Relaxed crystal structures

Ba2Cu2O3 (C2/m), relaxed in HSE06:
{"group": "C2/m", "cell": {"a": 13.3, "b": 4.072, "c": 5.663, "beta": 103.23}, "sites": [["Ba", "4i", 0.3654, 0, 0.6979], ["Cu", "4i", 0.0853, 0, 0.7917], ["O", "2a", 0, 0, 0], ["O", "4i", 0.1701, 0, 0.5914]]}

BaCuSeF (P4/nmm), relaxed in HSE06:
{"group": "P4/nmm", "origin": 2, "cell": {"a": 4.235, "c": 9.217}, "sites": [["Ba", "2c", 0.25, 0.25, 0.3302], ["Cu", "2a", 0.75, 0.25, 0], ["Se", "2c", 0.25, 0.25, 0.8463], ["F", "2b", 0.75, 0.25, 0.5]]}

BaCuSF (P4/nmm), relaxed in HSE06:
{"group": "P4/nmm", "origin": 2, "cell": {"a": 4.115, "c": 9.066}, "sites": [["Ba", "2c", 0.25, 0.25, 0.3221], ["Cu", "2a", 0.75, 0.25, 0], ["S", "2c", 0.25, 0.25, 0.8541], ["F", "2b", 0.75, 0.25, 0.5]]}
